Relaxed point defects in ScVO4 (I41/a)

Each is one defect in a periodic cell, named by the atoms that it adds and removes. Nearby atoms may have rearranged, and its site needn't be the most stable one. Unless it was free, the lattice is the bulk crystal's, which may come from another functional.

One interstitial Zn atom (O64Sc16V16Zn, charge +1, atomic moments summing to 0.9 μB), loosely relaxed in r2SCAN:
97
Lattice="-9.7023 0 0 0 -9.7023 0 -4.8512 -4.8512 10.6206" pbc="T T T"
O -6.016 -6.911 0.437
O -8.536 -0.366 0.437
O -1.206 -6.826 0.469
O -8.608 -5.246 0.459
O -5.953 -2.032 0.46
O -3.647 -0.451 0.469
O -3.686 -5.333 0.57
O -1.174 -1.945 0.575
Zn -2.432 -3.636 0.692
Sc -9.692 -8.459 1.315
Sc -4.863 -8.52 1.315
V -7.317 -6.104 1.26
V -7.242 -1.178 1.265
Sc -5.056 -3.709 1.388
Sc -9.506 -3.572 1.386
V -2.418 -6.165 1.467
V -2.438 -1.109 1.474
O -6.473 -9.668 2.211
O -8.078 -7.318 2.209
O -6.559 -4.867 2.216
O -1.605 -4.723 2.182
O -3.257 -2.554 2.183
O -8.004 -2.417 2.217
O -1.61 -9.522 2.256
O -3.241 -7.451 2.256
O -3.991 -9.785 3.055
O -8.929 -9.617 3.108
O -5.623 -7.369 3.109
O -10.559 -7.193 3.059
O -4.053 -4.874 3.12
O -8.923 -4.725 3.136
O -5.64 -2.557 3.135
O -10.511 -2.4 3.122
V -4.876 -10.957 3.991
V -9.704 -10.866 4.026
Sc -7.276 -8.491 3.977
Sc -2.426 -8.487 4.038
V -4.852 -6.115 4.025
V -9.681 -6.024 4.001
Sc -7.28 -3.642 4.042
Sc -2.429 -3.637 4.044
O -6.136 -10.128 4.823
O -8.415 -6.855 4.823
O -8.462 -11.735 4.876
O -3.612 -11.735 4.891
O -11.009 -10.11 4.892
O -3.543 -6.862 4.89
O -6.097 -5.251 4.874
O -10.947 -5.235 4.895
O -8.492 -9.327 5.688
O -6.06 -7.657 5.69
O -8.421 -4.459 5.744
O -6.138 -2.825 5.746
O -3.636 -9.29 5.762
O -10.916 -7.681 5.759
O -3.556 -4.428 5.781
O -11.007 -2.843 5.78
Sc -7.336 -10.954 6.624
V -9.712 -8.555 6.643
Sc -7.217 -6.027 6.625
V -9.729 -3.695 6.604
V -4.829 -3.579 6.612
Sc -12.161 -10.923 6.655
V -4.842 -8.422 6.65
Sc -12.097 -6.049 6.654
O -8.947 -12.188 7.526
O -4.104 -12.003 7.521
O -10.572 -9.787 7.518
O -5.795 -9.625 7.493
O -8.761 -7.355 7.489
O -3.982 -7.183 7.519
O -10.452 -4.968 7.521
O -5.609 -4.795 7.529
O -8.193 -9.938 8.292
O -6.36 -7.047 8.292
O -11.367 -12.106 8.44
O -6.514 -12.039 8.423
O -12.997 -9.704 8.405
O -11.263 -7.266 8.406
O -12.891 -4.863 8.44
O -8.038 -4.944 8.426
V -7.277 -8.492 8.78
V -7.276 -13.342 9.274
Sc -9.712 -10.967 9.272
Sc -4.922 -10.844 9.29
V -12.129 -8.487 9.281
Sc -9.634 -6.132 9.291
Sc -4.843 -6.011 9.272
V -12.127 -13.338 9.373
O -6.032 -9.193 9.986
O -8.526 -7.786 9.98
O -10.852 -14.198 10.21
O -5.998 -14.094 10.181
O -8.553 -12.587 10.18
O -13.401 -12.478 10.213
O -10.927 -9.345 10.202
O -13.334 -7.634 10.203

One interstitial Zn atom (O128Sc32V32Zn, charge +2), relaxed in r2SCAN:
193
Lattice="9.7023 9.7023 0 -9.7023 9.7023 0 0 9.7023 10.6206" pbc="T T T"
O -1.177 2.834 0.44
O 1.18 4.439 0.441
O -1.153 7.688 0.445
O -8.548 9.287 0.446
O 1.039 9.301 0.427
O -1.14 12.55 0.441
O 3.643 12.61 0.383
O -3.64 14.066 0.381
O 1.143 14.128 0.441
O -1.039 17.377 0.427
O -3.679 4.405 0.475
O 3.733 7.624 0.473
O -5.992 7.712 0.462
O -3.708 9.263 0.463
O 5.972 9.35 0.473
O -6.019 12.571 0.476
V 2.303 8.466 1.216
V 7.401 8.512 1.217
Sc 4.796 11.156 1.227
Sc -4.793 15.52 1.223
Sc -4.843 6.076 1.332
Sc -0.012 6.053 1.334
V -7.277 8.497 1.325
V -2.423 8.479 1.326
Sc -9.687 10.924 1.334
Sc -4.857 10.899 1.332
Sc -0.036 10.927 1.333
V -2.39 13.311 1.34
V 2.392 13.367 1.34
Sc 0.038 15.752 1.333
V 7.284 13.325 1.357
V -7.281 13.353 1.358
Zn 4.852 8.485 1.857
O 3.193 9.714 2.092
O -3.192 16.965 2.093
O -1.61 4.894 2.224
O -3.197 7.207 2.218
O 1.662 7.258 2.222
O -1.638 9.746 2.214
O -6.504 9.768 2.218
O 6.475 12.022 2.202
O -8.09 12.082 2.224
O -3.212 12.055 2.195
O 1.625 12.066 2.195
O -1.624 14.614 2.194
O 3.214 14.623 2.196
O -6.472 14.658 2.201
O 1.641 16.933 2.214
O -1.658 19.424 2.221
O 0.821 4.922 3.095
O -0.761 7.224 3.105
O -4.074 9.758 3.107
O 0.797 9.764 3.104
O -5.653 12.105 3.096
O -0.807 12.081 3.088
O 4.038 12.076 3.072
O 8.884 12.057 3.095
O -4.037 14.604 3.07
O 0.807 14.601 3.088
O 5.654 14.574 3.096
O -0.796 16.917 3.103
O 4.075 16.92 3.107
O 0.763 19.456 3.106
O 4.138 7.298 3.315
O 5.568 9.689 3.306
V 0.002 3.638 3.946
Sc -2.416 6.067 3.985
V 0.004 8.498 3.996
Sc -2.434 10.898 3.985
Sc 2.383 10.943 3.997
V -4.848 13.35 3.981
V -0.001 13.341 3.969
V 4.85 13.33 3.983
Sc -2.386 15.739 3.996
Sc -7.268 15.774 4.023
Sc 2.434 15.782 3.985
V -0.003 18.181 3.998
V 4.852 18.19 3.995
Sc -2.429 20.612 4.021
Sc 2.417 20.611 3.985
V -4.847 18.199 4.38
O -3.583 12.547 4.84
O 3.583 14.132 4.841
O 1.28 7.709 4.873
O -1.281 9.271 4.866
O 6.101 12.506 4.871
O 1.262 12.558 4.854
O -1.263 14.124 4.854
O 8.456 14.117 4.855
O -6.1 14.172 4.87
O 1.281 17.408 4.867
O 6.127 17.397 4.865
O -1.28 18.971 4.873
O 3.576 18.983 4.866
O 1.248 22.264 4.855
O 3.474 9.358 4.994
O -3.473 17.323 4.992
O -1.256 6.846 5.746
O -6.123 11.722 5.729
O 6.124 14.957 5.728
O 1.257 19.833 5.747
O -3.592 10.124 5.751
O 1.203 10.144 5.768
O -1.283 11.703 5.763
O 3.561 11.742 5.772
O -3.562 14.939 5.772
O -8.403 15 5.763
O 1.282 14.976 5.763
O -1.203 16.537 5.769
O 3.593 16.554 5.752
O -6.028 16.66 5.774
O -3.682 19.716 5.768
O -1.299 21.38 5.764
Sc -2.422 8.485 6.629
V -4.86 10.926 6.617
Sc -7.278 13.347 6.626
Sc -2.417 13.329 6.639
Sc 7.28 13.332 6.625
Sc 2.416 13.351 6.639
V -9.696 15.766 6.634
V 4.861 15.752 6.617
Sc 2.423 18.193 6.63
V -0.006 20.614 6.635
Sc 2.384 8.516 6.687
V -0.031 10.929 6.676
V 4.803 10.909 6.653
V 0.03 15.75 6.677
V -4.806 15.77 6.653
Sc -2.385 18.162 6.686
O -4.057 12.191 7.488
O 0.79 12.206 7.527
O -5.65 14.53 7.512
O -0.789 14.472 7.527
O 4.058 14.486 7.488
O -8.918 17.033 7.531
O 5.648 17.024 7.501
O -0.783 19.346 7.531
O 4.056 19.356 7.502
O -4.05 21.848 7.51
O 0.791 21.886 7.5
O -0.79 24.197 7.5
O -0.812 9.646 7.551
O -4.035 17.002 7.582
O 0.814 17.03 7.553
O -5.669 19.379 7.583
O 1.613 9.66 8.418
O -1.623 12.137 8.425
O 3.207 12.192 8.431
O -3.205 14.485 8.431
O 1.624 14.539 8.426
O 6.476 14.485 8.37
O -1.614 17.017 8.417
O 3.234 17.032 8.415
O 8.075 17.033 8.392
O -6.488 17.062 8.413
O -3.214 19.319 8.411
O 1.628 19.347 8.392
O 6.471 19.346 8.414
O -1.636 21.889 8.408
O 3.227 21.893 8.372
O 1.638 24.193 8.408
Sc -4.864 13.376 9.247
V 7.291 15.747 9.244
Sc 4.852 18.189 9.226
V 2.414 20.632 9.245
Sc -4.837 23.003 9.246
V 2.415 10.919 9.307
Sc 0 13.338 9.298
V -7.26 15.769 9.272
V -2.413 15.757 9.308
V 2.447 15.773 9.303
Sc -9.681 18.18 9.276
Sc -4.851 18.19 9.317
Sc -0.021 18.2 9.276
V -2.441 20.61 9.271
V 7.256 20.606 9.303
Sc 0.001 23.041 9.26
O 3.737 14.941 10.123
O 6.054 16.569 10.15
O 1.153 21.401 10.144
O 5.967 21.437 10.125
O -1.151 24.681 10.143
O 1.136 11.7 10.185
O -1.133 14.977 10.184
O -3.669 16.542 10.199
O -6.033 19.838 10.2
O -1.196 19.83 10.177
O 3.649 19.808 10.151
O -3.719 21.371 10.156
O 3.72 24.71 10.157
O 1.196 26.252 10.178
O 1.253 16.629 10.252
O 8.452 19.75 10.25

One interstitial Zn atom (O64Sc16V16Zn, charge +2), loosely relaxed in HSE06:
97
Lattice="-9.7023 0 0 0 -9.7023 0 -4.8512 -4.8512 10.6206" pbc="T T T"
O -6.083 -6.773 0.428
O -3.614 -5.39 0.429
O -1.033 -2.022 0.409
O -8.651 -0.424 0.406
O -1.167 -6.869 0.451
O -8.534 -5.282 0.453
O -5.94 -2.069 0.459
O -3.743 -0.385 0.46
Sc -4.924 -8.257 1.209
Sc -4.765 -3.898 1.197
V -7.378 -1.244 1.175
V -2.306 -1.203 1.179
Sc -9.711 -8.483 1.327
Sc -9.682 -3.664 1.329
V -2.38 -6.124 1.384
V -7.313 -6.024 1.379
Zn -4.843 -1.23 1.871
O -6.521 -9.698 2.065
O -3.169 -2.454 2.067
O -1.676 -9.71 2.178
O -3.225 -7.417 2.18
O -8.089 -7.329 2.205
O -1.605 -4.813 2.202
O -6.468 -4.736 2.177
O -8.014 -2.436 2.175
O -8.947 -9.649 3.095
O -10.536 -7.335 3.064
O -5.669 -7.3 3.069
O -8.862 -4.801 3.067
O -4.025 -4.85 3.062
O -10.45 -2.491 3.093
O -4.15 -9.728 3.323
O -5.547 -2.404 3.334
V -9.696 -6.069 3.913
V -9.702 -10.92 3.987
Sc -7.331 -8.478 3.993
Sc -2.436 -8.515 4.006
V -4.847 -6.072 3.971
Sc -2.37 -3.661 3.991
Sc -7.255 -3.619 4.01
V -4.849 -10.911 4.388
O -8.408 -11.681 4.833
O -11.001 -10.164 4.828
O -3.61 -6.896 4.839
O -8.464 -6.833 4.817
O -10.929 -5.307 4.817
O -6.08 -5.245 4.838
O -3.476 -11.779 4.985
O -6.232 -10.065 4.985
O -8.515 -9.254 5.74
O -11.013 -7.743 5.747
O -8.384 -4.403 5.745
O -10.899 -2.891 5.738
O -3.7 -9.389 5.782
O -6.137 -7.672 5.756
O -3.56 -4.472 5.751
O -6.02 -2.766 5.786
V -9.738 -8.481 6.639
V -4.907 -8.489 6.648
Sc -12.121 -6.089 6.615
Sc -7.277 -6.054 6.618
V -9.668 -3.668 6.628
V -4.797 -3.656 6.639
Sc -12.088 -10.956 6.664
Sc -7.322 -10.898 6.665
O -8.912 -12.082 7.492
O -10.499 -9.775 7.493
O -4.056 -7.268 7.501
O -8.914 -7.214 7.475
O -10.477 -4.935 7.47
O -5.633 -4.881 7.501
O -4.042 -12.12 7.559
O -5.671 -9.724 7.567
O -11.336 -12.102 8.398
O -8.076 -9.757 8.394
O -11.313 -7.253 8.376
O -6.476 -7.209 8.384
O -12.915 -4.94 8.385
O -8.076 -4.904 8.382
O -6.503 -12.088 8.454
O -12.905 -9.766 8.451
V -12.17 -13.349 9.248
Sc -9.702 -10.931 9.2
V -7.225 -8.511 9.235
Sc -9.695 -6.078 9.201
Sc -4.847 -6.073 9.226
V -7.318 -13.345 9.276
Sc -4.85 -10.928 9.288
V -12.08 -8.511 9.269
O -10.935 -14.147 10.137
O -8.623 -12.576 10.1
O -10.782 -9.285 10.101
O -5.978 -9.26 10.149
O -8.456 -7.717 10.133
O -6.142 -14.201 10.215
O -13.426 -12.592 10.152
O -13.247 -7.651 10.21

One interstitial Zn atom (O64Sc16V16Zn, charge +1, atomic moments summing to 0.9 μB), loosely relaxed in HSE06:
97
Lattice="-9.7023 0 0 0 -9.7023 0 -4.8512 -4.8512 10.6206" pbc="T T T"
O -6.015 -6.887 0.452
O -1.212 -6.824 0.484
O -8.592 -5.269 0.469
O -5.967 -2.009 0.47
O -3.64 -0.454 0.485
O -8.538 -0.391 0.453
O -3.676 -5.343 0.569
O -1.181 -1.931 0.574
Zn -2.429 -3.635 0.687
Sc -9.686 -8.472 1.314
Sc -4.869 -8.507 1.314
V -7.308 -6.102 1.276
V -7.251 -1.179 1.281
Sc -5.062 -3.684 1.381
Sc -9.499 -3.597 1.379
V -2.42 -6.163 1.457
V -2.435 -1.111 1.462
O -6.491 -9.66 2.201
O -1.627 -9.536 2.244
O -3.224 -7.439 2.243
O -8.062 -7.324 2.199
O -6.56 -4.855 2.203
O -1.612 -4.737 2.184
O -3.246 -2.538 2.186
O -8.002 -2.426 2.205
O -4.019 -9.769 3.072
O -8.94 -9.624 3.118
O -5.614 -7.359 3.118
O -10.533 -7.208 3.076
O -4.07 -4.867 3.124
O -8.924 -4.735 3.141
O -5.637 -2.545 3.14
O -10.493 -2.407 3.127
V -4.876 -10.953 3.989
V -9.708 -10.875 4.019
Sc -7.277 -8.49 3.98
Sc -2.427 -8.488 4.035
V -4.849 -6.104 4.016
V -9.68 -6.027 3.996
Sc -7.279 -3.64 4.049
Sc -2.428 -3.637 4.046
O -6.13 -10.138 4.816
O -8.422 -6.845 4.817
O -8.461 -11.715 4.867
O -3.614 -11.719 4.88
O -11.009 -10.125 4.872
O -3.545 -6.848 4.87
O -10.944 -5.253 4.883
O -6.097 -5.267 4.865
O -8.488 -9.31 5.708
O -6.066 -7.674 5.708
O -3.639 -9.272 5.775
O -10.918 -7.703 5.773
O -8.421 -4.445 5.754
O -3.557 -4.413 5.784
O -11.004 -2.859 5.782
O -6.138 -2.837 5.757
Sc -7.339 -10.962 6.631
Sc -12.159 -10.926 6.649
V -9.711 -8.554 6.641
V -4.845 -8.424 6.646
Sc -12.1 -6.05 6.648
Sc -7.216 -6.019 6.63
V -9.73 -3.698 6.604
V -4.828 -3.577 6.61
O -8.963 -12.189 7.514
O -4.112 -12.004 7.503
O -10.556 -9.79 7.499
O -5.788 -9.622 7.501
O -8.769 -7.36 7.498
O -3.999 -7.184 7.499
O -10.444 -4.971 7.503
O -5.594 -4.793 7.518
O -8.179 -9.943 8.304
O -6.374 -7.04 8.302
O -11.379 -12.108 8.446
O -6.524 -12.048 8.434
O -12.979 -9.708 8.416
O -11.281 -7.266 8.417
O -12.879 -4.866 8.446
O -8.03 -4.934 8.437
V -7.277 -8.491 8.778
V -7.277 -13.342 9.283
Sc -9.713 -10.965 9.263
Sc -4.919 -10.836 9.295
V -12.129 -8.488 9.281
Sc -9.637 -6.141 9.296
Sc -4.842 -6.012 9.262
V -12.127 -13.339 9.366
O -6.013 -9.193 9.994
O -8.543 -7.784 9.99
O -10.851 -14.17 10.201
O -6.001 -14.088 10.173
O -8.55 -12.592 10.172
O -13.401 -12.509 10.204
O -10.921 -9.32 10.19
O -13.339 -7.657 10.191

One interstitial Mg atom (MgO64Sc16V16, charge +2), relaxed in r2SCAN:
97
Lattice="-9.7023 0 0 0 -9.7023 0 -4.8512 -4.8512 10.6206" pbc="T T T"
O -1.169 -6.889 0.44
O -6.092 -6.756 0.418
O -3.603 -5.381 0.414
O -8.529 -5.267 0.444
O -1.03 -2.044 0.388
O -8.659 -0.405 0.388
O -5.919 -2.072 0.498
O -3.784 -0.362 0.491
V -2.304 -1.173 1.147
Sc -4.947 -8.249 1.2
Sc -4.752 -3.891 1.201
V -7.387 -1.258 1.166
Sc -9.712 -8.49 1.33
Sc -9.682 -3.658 1.331
V -2.377 -6.132 1.393
V -7.319 -6.012 1.402
Mg -4.843 -1.219 1.88
O -6.474 -9.726 2.047
O -3.215 -2.409 2.028
O -1.659 -9.707 2.198
O -3.247 -7.425 2.188
O -8.104 -7.341 2.21
O -1.586 -4.814 2.213
O -6.446 -4.714 2.191
O -8.034 -2.442 2.201
O -8.922 -9.653 3.077
O -10.557 -7.34 3.054
O -5.69 -7.292 3.055
O -8.833 -4.814 3.053
O -4.003 -4.847 3.056
O -10.469 -2.503 3.085
O -4.149 -9.772 3.309
O -5.537 -2.365 3.312
V -9.697 -6.075 3.905
V -9.695 -10.927 3.979
Sc -7.326 -8.484 3.988
Sc -2.456 -8.54 3.999
V -4.845 -6.071 3.971
Sc -2.363 -3.667 3.992
Sc -7.232 -3.604 3.999
V -4.839 -10.92 4.43
O -8.394 -11.688 4.838
O -10.992 -10.16 4.837
O -8.466 -6.852 4.826
O -3.619 -6.925 4.848
O -10.929 -5.3 4.828
O -6.076 -5.225 4.848
O -3.451 -11.815 5.002
O -6.23 -10.033 5.012
O -8.509 -9.266 5.726
O -11.025 -7.741 5.731
O -6.142 -7.648 5.741
O -3.557 -4.501 5.741
O -8.376 -4.41 5.731
O -10.884 -2.885 5.729
O -3.694 -9.42 5.775
O -6.001 -2.738 5.777
V -9.737 -8.476 6.63
V -4.912 -8.494 6.636
Sc -12.118 -6.1 6.615
Sc -7.282 -6.052 6.614
V -9.658 -3.674 6.636
V -4.787 -3.664 6.641
Sc -12.077 -10.964 6.667
Sc -7.318 -10.89 6.667
O -8.894 -12.076 7.501
O -10.505 -9.769 7.502
O -4.047 -7.28 7.51
O -8.912 -7.204 7.475
O -10.494 -4.94 7.481
O -5.654 -4.879 7.512
O -4.02 -12.129 7.578
O -5.674 -9.726 7.582
O -11.316 -12.094 8.387
O -6.487 -12.091 8.45
O -8.082 -9.754 8.385
O -11.309 -7.24 8.375
O -6.471 -7.205 8.367
O -12.934 -4.947 8.364
O -8.099 -4.9 8.372
O -12.91 -9.769 8.45
V -12.184 -13.343 9.231
Sc -9.702 -10.921 9.198
V -7.219 -8.507 9.237
Sc -9.703 -6.071 9.222
Sc -4.848 -6.08 9.229
V -7.325 -13.344 9.279
Sc -4.848 -10.925 9.295
V -12.079 -8.507 9.276
O -10.943 -14.144 10.13
O -8.634 -12.561 10.105
O -10.766 -9.279 10.107
O -8.464 -7.697 10.123
O -6.173 -14.239 10.24
O -13.433 -12.579 10.16
O -5.97 -9.275 10.165
O -13.238 -7.627 10.235

One interstitial Mg atom (MgO64Sc16V16), relaxed in r2SCAN:
97
Lattice="-9.7023 0 0 0 -9.7023 0 -4.8512 -4.8512 10.6206" pbc="T T T"
O -6.004 -6.921 0.442
O -1.192 -6.83 0.45
O -8.548 -0.357 0.443
O -8.631 -5.22 0.453
O -5.933 -2.056 0.451
O -3.661 -0.447 0.452
O -3.637 -5.27 0.591
O -1.221 -2.005 0.6
Mg -2.431 -3.634 0.705
V -7.334 -6.109 1.236
V -7.227 -1.172 1.243
Sc -9.703 -8.453 1.313
Sc -4.85 -8.525 1.312
Sc -5.073 -3.734 1.407
Sc -9.493 -3.543 1.407
V -2.392 -6.174 1.492
V -2.465 -1.099 1.503
O -1.581 -4.683 2.133
O -3.285 -2.594 2.135
O -6.455 -9.673 2.207
O -8.091 -7.314 2.203
O -6.574 -4.88 2.217
O -7.993 -2.403 2.22
O -1.585 -9.514 2.266
O -3.265 -7.457 2.264
O -3.965 -9.818 3.04
O -10.583 -7.159 3.042
O -8.915 -9.605 3.115
O -5.634 -7.383 3.118
O -4.045 -4.891 3.136
O -8.922 -4.711 3.149
O -5.645 -2.574 3.145
O -10.523 -2.383 3.141
V -4.876 -10.969 3.987
V -9.7 -10.849 4.031
Sc -7.274 -8.494 3.974
Sc -2.427 -8.489 4.02
V -4.854 -6.131 4.028
V -9.682 -6.018 4
Sc -7.282 -3.645 4.039
Sc -2.428 -3.637 4.01
O -6.136 -10.131 4.821
O -8.415 -6.861 4.817
O -8.463 -11.742 4.876
O -3.607 -11.745 4.884
O -11.003 -10.095 4.907
O -3.549 -6.873 4.903
O -6.097 -5.252 4.872
O -10.954 -5.222 4.889
O -8.489 -9.332 5.694
O -10.919 -7.663 5.748
O -6.062 -7.656 5.699
O -8.422 -4.464 5.746
O -6.134 -2.827 5.746
O -3.633 -9.303 5.753
O -3.555 -4.428 5.782
O -11.012 -2.841 5.784
Sc -7.333 -10.954 6.607
V -9.728 -8.556 6.636
V -4.826 -8.421 6.647
Sc -7.217 -6.025 6.614
V -9.731 -3.69 6.601
V -4.827 -3.582 6.613
Sc -12.161 -10.924 6.653
Sc -12.095 -6.044 6.654
O -8.946 -12.184 7.523
O -4.104 -12.001 7.521
O -10.577 -9.792 7.525
O -5.817 -9.615 7.487
O -8.736 -7.368 7.482
O -3.976 -7.177 7.524
O -10.451 -4.965 7.521
O -5.611 -4.8 7.528
O -8.192 -9.927 8.283
O -6.358 -7.06 8.284
O -11.36 -12.104 8.444
O -6.517 -12.039 8.419
O -13.016 -9.694 8.402
O -11.244 -7.274 8.402
O -12.899 -4.863 8.444
O -8.036 -4.946 8.424
V -7.279 -8.492 8.777
V -7.275 -13.342 9.278
Sc -9.713 -10.967 9.291
Sc -4.935 -10.838 9.297
V -12.129 -8.486 9.283
Sc -9.622 -6.138 9.298
Sc -4.841 -6.009 9.29
V -12.126 -13.336 9.375
O -6.09 -9.181 9.966
O -8.47 -7.797 9.959
O -10.865 -14.218 10.215
O -5.997 -14.105 10.174
O -8.552 -12.575 10.174
O -13.386 -12.456 10.219
O -10.925 -9.359 10.2
O -13.338 -7.62 10.2

One interstitial Mg atom (MgO64Sc16V16, charge +1, atomic moments summing to 0.9 μB), loosely relaxed in r2SCAN:
97
Lattice="-9.7023 0 0 0 -9.7023 0 -4.8512 -4.8512 10.6206" pbc="T T T"
O -6.005 -6.907 0.443
O -8.547 -0.37 0.443
O -1.207 -6.835 0.464
O -8.605 -5.241 0.456
O -5.956 -2.037 0.457
O -3.644 -0.441 0.464
O -3.626 -5.284 0.587
O -1.231 -1.991 0.591
Mg -2.43 -3.636 0.68
Sc -9.691 -8.467 1.311
Sc -4.864 -8.513 1.311
V -7.317 -6.107 1.255
V -7.242 -1.175 1.26
Sc -5.066 -3.708 1.385
Sc -9.495 -3.572 1.381
V -2.395 -6.167 1.48
V -2.459 -1.106 1.485
O -1.597 -4.692 2.138
O -3.262 -2.581 2.14
O -6.47 -9.671 2.211
O -8.081 -7.315 2.208
O -6.562 -4.873 2.217
O -8 -2.41 2.218
O -1.605 -9.528 2.256
O -3.247 -7.444 2.255
O -3.976 -9.803 3.038
O -10.576 -7.172 3.041
O -8.929 -9.61 3.11
O -5.624 -7.375 3.112
O -4.049 -4.878 3.123
O -8.925 -4.718 3.138
O -5.637 -2.564 3.137
O -10.513 -2.395 3.125
V -4.877 -10.961 3.986
V -9.706 -10.863 4.026
Sc -7.277 -8.491 3.974
Sc -2.427 -8.488 4.033
V -4.85 -6.117 4.023
V -9.68 -6.019 3.996
Sc -7.28 -3.642 4.047
Sc -2.429 -3.637 4.026
O -6.131 -10.127 4.819
O -8.422 -6.857 4.819
O -8.462 -11.732 4.875
O -3.61 -11.736 4.881
O -11.01 -10.109 4.893
O -3.544 -6.863 4.891
O -6.096 -5.255 4.873
O -10.95 -5.235 4.885
O -8.491 -9.324 5.692
O -6.063 -7.662 5.694
O -8.423 -4.46 5.745
O -6.136 -2.825 5.747
O -3.639 -9.292 5.758
O -10.915 -7.68 5.754
O -3.555 -4.426 5.777
O -11.008 -2.845 5.776
Sc -7.339 -10.963 6.627
V -9.716 -8.553 6.641
V -4.84 -8.425 6.648
Sc -7.215 -6.02 6.627
V -9.733 -3.697 6.605
V -4.826 -3.578 6.613
Sc -12.161 -10.927 6.654
Sc -12.098 -6.047 6.654
O -8.947 -12.19 7.527
O -4.103 -12 7.52
O -10.574 -9.787 7.516
O -5.792 -9.633 7.495
O -8.763 -7.35 7.492
O -3.98 -7.185 7.516
O -10.453 -4.972 7.52
O -5.61 -4.794 7.53
O -8.2 -9.944 8.29
O -6.353 -7.042 8.289
O -11.364 -12.109 8.437
O -6.515 -12.044 8.429
O -12.996 -9.697 8.403
O -11.264 -7.274 8.404
O -12.895 -4.861 8.436
O -8.039 -4.94 8.431
V -7.279 -8.491 8.773
V -7.277 -13.342 9.284
Sc -9.712 -10.968 9.269
Sc -4.93 -10.82 9.295
V -12.128 -8.487 9.287
Sc -9.625 -6.156 9.297
Sc -4.843 -6.01 9.268
V -12.127 -13.338 9.371
O -6.041 -9.194 10.004
O -8.515 -7.783 10
O -10.861 -14.202 10.217
O -6 -14.107 10.187
O -8.55 -12.572 10.186
O -13.391 -12.474 10.22
O -10.921 -9.349 10.201
O -13.338 -7.629 10.201

One interstitial Mg atom (MgO64Sc16V16, charge +2), loosely relaxed in HSE06:
97
Lattice="-9.7023 0 0 0 -9.7023 0 -4.8512 -4.8512 10.6206" pbc="T T T"
O -6.09 -6.749 0.429
O -3.607 -5.389 0.427
O -1.041 -2.03 0.402
O -8.65 -0.42 0.401
O -1.169 -6.877 0.453
O -8.53 -5.279 0.457
O -5.924 -2.066 0.502
O -3.779 -0.368 0.495
Sc -4.938 -8.242 1.195
Sc -4.76 -3.899 1.196
V -7.384 -1.26 1.172
V -2.31 -1.174 1.158
Sc -9.704 -8.488 1.33
Sc -9.692 -3.661 1.33
V -2.378 -6.129 1.388
V -7.317 -6.015 1.395
Mg -4.843 -1.219 1.878
O -6.48 -9.732 2.04
O -3.21 -2.405 2.026
O -1.668 -9.709 2.186
O -3.232 -7.419 2.179
O -8.085 -7.34 2.201
O -1.605 -4.814 2.204
O -6.461 -4.72 2.181
O -8.025 -2.44 2.188
O -8.931 -9.655 3.086
O -10.539 -7.339 3.062
O -5.674 -7.297 3.065
O -8.851 -4.816 3.059
O -4.02 -4.844 3.066
O -10.461 -2.5 3.094
O -4.154 -9.777 3.317
O -5.533 -2.361 3.32
V -9.698 -6.075 3.909
V -9.696 -10.927 3.977
Sc -7.325 -8.485 3.995
Sc -2.449 -8.532 4.002
V -4.846 -6.071 3.969
Sc -2.365 -3.665 3.997
Sc -7.239 -3.612 4.002
V -4.84 -10.92 4.422
O -8.402 -11.681 4.827
O -10.986 -10.168 4.826
O -3.618 -6.907 4.837
O -8.467 -6.841 4.816
O -10.927 -5.309 4.818
O -6.075 -5.24 4.838
O -3.455 -11.797 4.994
O -6.228 -10.052 5.002
O -8.509 -9.255 5.737
O -11.022 -7.748 5.744
O -8.379 -4.402 5.744
O -10.885 -2.895 5.74
O -3.694 -9.403 5.777
O -6.138 -7.664 5.757
O -3.559 -4.486 5.756
O -6 -2.753 5.78
V -9.736 -8.477 6.629
V -4.908 -8.494 6.638
Sc -12.117 -6.096 6.617
Sc -7.282 -6.055 6.617
V -9.659 -3.672 6.634
V -4.79 -3.662 6.643
Sc -12.076 -10.961 6.664
Sc -7.319 -10.892 6.663
O -8.904 -12.076 7.49
O -10.494 -9.769 7.491
O -4.058 -7.28 7.501
O -8.924 -7.208 7.467
O -10.48 -4.937 7.473
O -5.64 -4.878 7.503
O -4.032 -12.129 7.566
O -5.661 -9.725 7.569
O -11.331 -12.094 8.394
O -8.068 -9.755 8.392
O -11.32 -7.241 8.387
O -6.48 -7.209 8.38
O -12.924 -4.944 8.378
O -8.086 -4.9 8.384
O -6.497 -12.095 8.458
O -12.899 -9.764 8.458
V -12.181 -13.344 9.233
Sc -9.701 -10.921 9.191
V -7.222 -8.507 9.238
Sc -9.702 -6.072 9.216
Sc -4.848 -6.079 9.232
V -7.326 -13.342 9.278
Sc -4.848 -10.925 9.292
V -12.077 -8.509 9.274
O -10.943 -14.132 10.123
O -13.429 -12.59 10.147
O -8.63 -12.568 10.095
O -10.771 -9.273 10.097
O -8.463 -7.71 10.118
O -6.173 -14.223 10.232
O -5.973 -9.264 10.151
O -13.238 -7.643 10.226
